Relaxed structures: Pm-3m Ba3SnO(100) on Fm-3m KF(100)

1 cell of Ba3SnO(100) on 2 of KF(100), with [001] along [001]; the film is strained by −3.0% and −3.0% in the plane and +2.4% along its normal. The learned potential PET-MAD placed the film on the substrate, for up to three pairs of terminations. DFT then relaxed up to 6 Å on each side of the interface, with the rest of the substrate held and the rest of the film rigid, and the same atoms of each slab alone.

The interface (9 Ba, 14 F, 14 K, 3 O and 3 Sn atoms), relaxed in r2SCAN+rVV10:
43
Lattice="3.7311 3.7311 0 -3.7311 3.7311 0 0 0 46.08" pbc="T T F"
K 0 0 6.584
K 0 3.731 6.584
F -1.866 5.595 6.606
F 1.865 5.595 6.606
F 0.004 0.005 9.218
K -1.856 1.873 9.23
F 0.004 3.736 9.218
K -1.856 5.604 9.23
K 0 0 11.874
F -1.866 1.866 11.874
F 1.866 1.866 11.874
K 0 3.731 11.874
F 0 0 14.512
K -1.866 1.866 14.512
K 1.866 1.866 14.512
F 0 3.731 14.512
K 0 0 17.15
F -1.866 1.866 17.15
F 1.866 1.866 17.15
K 0 3.731 17.15
K -1.859 1.868 19.808
F -3.724 3.734 19.751
F 0.007 3.734 19.84
K -1.858 5.6 19.806
K -3.708 3.742 22.326
F -1.844 1.876 22.522
F -1.843 5.608 22.521
K 0.022 3.741 22.555
Ba -1.839 1.878 25.42
O 0.026 3.744 25.399
Ba -1.839 5.61 25.384
Sn -3.703 3.745 28.081
Ba 0.028 3.746 28.183
Ba -1.835 1.88 30.933
O 0.029 3.748 30.935
Ba -1.837 5.613 30.933
Sn -3.7 3.747 33.719
Ba 0.028 3.748 33.719
Ba -1.833 1.881 36.509
Ba -1.834 5.617 36.511
O 0.029 3.75 36.641
Sn -3.702 3.746 39.049
Ba 0.028 3.747 39.533

The strained slab of Pm-3m Ba3SnO(100) alone (9 Ba, 3 O and 3 Sn atoms), relaxed in r2SCAN+rVV10:
15
Lattice="3.7311 3.7311 0 -3.7311 3.7311 0 0 0 28" pbc="T T F"
Ba -1.828 1.872 6.882
Ba -1.829 5.604 6.886
O 0.037 3.739 7.128
Sn -3.694 3.74 9.589
Ba 0.037 3.74 9.721
Ba -1.827 1.876 12.49
O 0.037 3.743 12.492
Ba -1.828 5.609 12.49
Sn -3.692 3.742 15.275
Ba 0.036 3.743 15.275
Ba -1.824 1.877 18.065
Ba -1.826 5.612 18.068
O 0.037 3.745 18.197
Sn -3.694 3.741 20.605
Ba 0.037 3.742 21.089

The interface (9 Ba, 14 F, 14 K, 3 O and 3 Sn atoms), relaxed in r2SCAN+rVV10:
43
Lattice="3.7311 3.7311 0 -3.7311 3.7311 0 0 0 48" pbc="T T F"
K 0 0 7.389
K 0 3.731 7.389
F -1.866 5.595 7.412
F 1.865 5.595 7.412
F 0.004 0.005 10.023
K -1.856 1.873 10.036
F 0.004 3.736 10.023
K -1.856 5.604 10.036
K 0 0 12.679
F -1.866 1.866 12.679
F 1.866 1.866 12.679
K 0 3.731 12.679
F 0 0 15.318
K -1.866 1.866 15.318
K 1.866 1.866 15.318
F 0 3.731 15.318
K 0 0 17.956
F -1.866 1.866 17.956
F 1.866 1.866 17.956
K 0 3.731 17.956
K -1.868 5.592 20.53
F -0.002 3.726 20.63
F 0.005 7.451 20.628
K 1.87 5.585 20.653
F 1.861 1.869 22.985
K -0.004 3.735 23.347
K 0.017 7.445 23.341
F 1.885 5.577 23.723
Ba -1.81 1.811 26.334
Sn -1.8 5.532 26.876
Ba -3.668 3.669 29.37
Ba 0.065 3.666 29.369
O -1.803 1.804 29.507
Ba -1.803 1.803 32.195
Sn -1.8 5.534 32.195
O -1.802 1.803 34.981
Ba -3.668 3.669 34.98
Ba 0.065 3.667 34.98
Ba 1.923 5.529 37.751
Sn -1.802 5.531 37.919
O 1.931 5.528 40.329
Ba 0.063 3.656 40.559
Ba 0.061 7.393 40.554

The strained slab of Pm-3m Ba3SnO(100) alone (9 Ba, 3 O and 3 Sn atoms), relaxed in r2SCAN+rVV10:
15
Lattice="3.7311 3.7311 0 -3.7311 3.7311 0 0 0 28" pbc="T T F"
Ba -1.799 1.799 6.984
Sn -1.798 5.53 7.522
O -1.798 1.799 9.947
Ba -3.664 3.665 9.958
Ba 0.067 3.664 9.958
Ba -1.799 1.8 12.755
Sn -1.797 5.53 12.755
O -1.798 1.8 15.541
Ba -3.664 3.665 15.54
Ba 0.068 3.663 15.54
Ba 1.926 5.525 18.311
Sn -1.798 5.527 18.479
O 1.935 5.525 20.889
Ba 0.067 3.652 21.119
Ba 0.065 7.389 21.114
